Relaxed structures: Im-3m Fe(100) on Fm-3m NaF(100)

5 cells of Fe(100) on 4 of NaF(100), with [012] along [011]; the film is strained by +0.7% and +0.7% in the plane and −0.8% along its normal. The learned potential PET-MAD placed the film on the substrate, for up to three pairs of terminations. DFT then relaxed up to 6 Å on each side of the interface, with the rest of the substrate held and the rest of the film rigid, and the same atoms of each slab alone.

The interface (F32Fe45Na32), relaxed in r2SCAN+rVV10:
109
Lattice="6.4288 0 0 0 6.4288 0 0 0 43.2" pbc="T T F"
Na 1.608 1.605 6.639
Na 4.822 1.605 6.639
F 0.002 3.213 6.603
F 3.216 3.213 6.603
Na 1.608 4.819 6.639
Na 4.822 4.819 6.639
F 0.002 6.427 6.603
F 3.216 6.427 6.603
Na 0.006 0.003 8.914
Na 3.22 0.003 8.914
F 1.615 1.611 8.919
F 4.829 1.611 8.919
Na 0.006 3.217 8.914
Na 3.22 3.217 8.914
F 1.615 4.825 8.919
F 4.829 4.825 8.919
F 0 0 11.208
F 3.214 0 11.208
Na 1.607 1.607 11.208
Na 4.822 1.607 11.208
F 0 3.214 11.208
F 3.214 3.214 11.208
Na 1.607 4.822 11.208
Na 4.822 4.822 11.208
Na 0 0 13.481
Na 3.214 0 13.481
F 1.607 1.607 13.481
F 4.822 1.607 13.481
Na 0 3.214 13.481
Na 3.214 3.214 13.481
F 1.607 4.822 13.481
F 4.822 4.822 13.481
F 0 0 15.754
F 3.214 0 15.754
Na 1.607 1.607 15.754
Na 4.822 1.607 15.754
F 0 3.214 15.754
F 3.214 3.214 15.754
Na 1.607 4.822 15.754
Na 4.822 4.822 15.754
F 1.608 1.606 18.043
F 4.822 1.606 18.041
Na 0.004 3.217 18.043
Na 3.213 3.217 18.043
F 1.608 4.821 18.045
F 4.822 4.821 18.043
Na 0.004 6.424 18.043
Na 3.212 6.425 18.043
Na 1.608 1.606 20.332
Na 4.822 1.606 20.304
F 0.02 3.231 20.338
F 3.199 3.232 20.338
Na 1.609 4.82 20.341
Na 4.823 4.82 20.334
F 0.019 6.409 20.338
F 3.197 6.41 20.338
F 4.824 1.607 22.51
Na 3.207 0.043 22.636
F 1.61 1.605 22.566
Na 0.014 3.169 22.636
Na 3.261 3.223 22.637
F 4.824 4.822 22.565
Na 6.39 6.419 22.634
F 1.61 4.818 23.004
Fe 1.614 4.808 25.248
Fe 0.345 1.014 25.499
Fe 2.887 2.169 25.497
Fe 5.408 3.533 25.499
Fe 4.255 6.074 25.495
Fe 2.266 0.258 26.759
Fe 4.83 1.589 26.805
Fe 0.969 2.924 26.761
Fe 3.497 4.157 26.76
Fe 6.163 5.453 26.761
Fe 0.343 0.957 28.211
Fe 2.89 2.225 28.212
Fe 5.465 3.531 28.211
Fe 1.617 4.805 28.218
Fe 4.196 6.078 28.212
Fe 2.263 0.301 29.634
Fe 4.831 1.59 29.631
Fe 0.97 2.88 29.634
Fe 3.541 4.159 29.635
Fe 6.12 5.451 29.634
Fe 0.331 0.948 31.044
Fe 2.902 2.233 31.044
Fe 5.474 3.519 31.044
Fe 1.616 4.805 31.044
Fe 4.188 6.091 31.044
Fe 2.259 0.305 32.46
Fe 4.831 1.591 32.46
Fe 0.974 2.876 32.46
Fe 3.545 4.162 32.46
Fe 6.117 5.448 32.46
Fe 0.331 0.948 33.877
Fe 2.902 2.233 33.877
Fe 5.474 3.519 33.877
Fe 1.616 4.805 33.877
Fe 4.188 6.091 33.877
Fe 2.259 0.305 35.293
Fe 4.831 1.591 35.293
Fe 0.974 2.876 35.293
Fe 3.545 4.162 35.293
Fe 6.117 5.448 35.293
Fe 0.331 0.948 36.71
Fe 2.902 2.233 36.71
Fe 5.474 3.519 36.71
Fe 1.616 4.805 36.71
Fe 4.188 6.091 36.71

The strained slab of Im-3m Fe(100) alone (Fe45), relaxed in r2SCAN+rVV10:
45
Lattice="6.4288 0 0 0 6.4288 0 0 0 25.6" pbc="T T F"
Fe 0.332 0.948 7.189
Fe 2.904 2.233 7.189
Fe 5.475 3.519 7.189
Fe 1.618 4.805 7.189
Fe 4.189 6.09 7.189
Fe 2.261 0.305 8.527
Fe 4.832 1.591 8.527
Fe 0.975 2.876 8.527
Fe 3.547 4.162 8.527
Fe 6.118 5.448 8.527
Fe 0.332 0.948 9.968
Fe 2.904 2.233 9.968
Fe 5.475 3.519 9.968
Fe 1.618 4.805 9.968
Fe 4.189 6.091 9.968
Fe 2.261 0.305 11.389
Fe 4.832 1.591 11.389
Fe 0.975 2.876 11.389
Fe 3.547 4.162 11.389
Fe 6.118 5.448 11.389
Fe 0.332 0.948 12.8
Fe 2.904 2.233 12.8
Fe 5.475 3.519 12.8
Fe 1.618 4.805 12.8
Fe 4.189 6.091 12.8
Fe 2.261 0.305 14.216
Fe 4.832 1.591 14.216
Fe 0.975 2.876 14.216
Fe 3.547 4.162 14.216
Fe 6.118 5.448 14.216
Fe 0.332 0.948 15.633
Fe 2.904 2.233 15.633
Fe 5.475 3.519 15.633
Fe 1.618 4.805 15.633
Fe 4.189 6.091 15.633
Fe 2.261 0.305 17.049
Fe 4.832 1.591 17.049
Fe 0.975 2.876 17.049
Fe 3.547 4.162 17.049
Fe 6.118 5.448 17.049
Fe 0.332 0.948 18.466
Fe 2.904 2.233 18.466
Fe 5.475 3.519 18.466
Fe 1.618 4.805 18.466
Fe 4.189 6.091 18.466
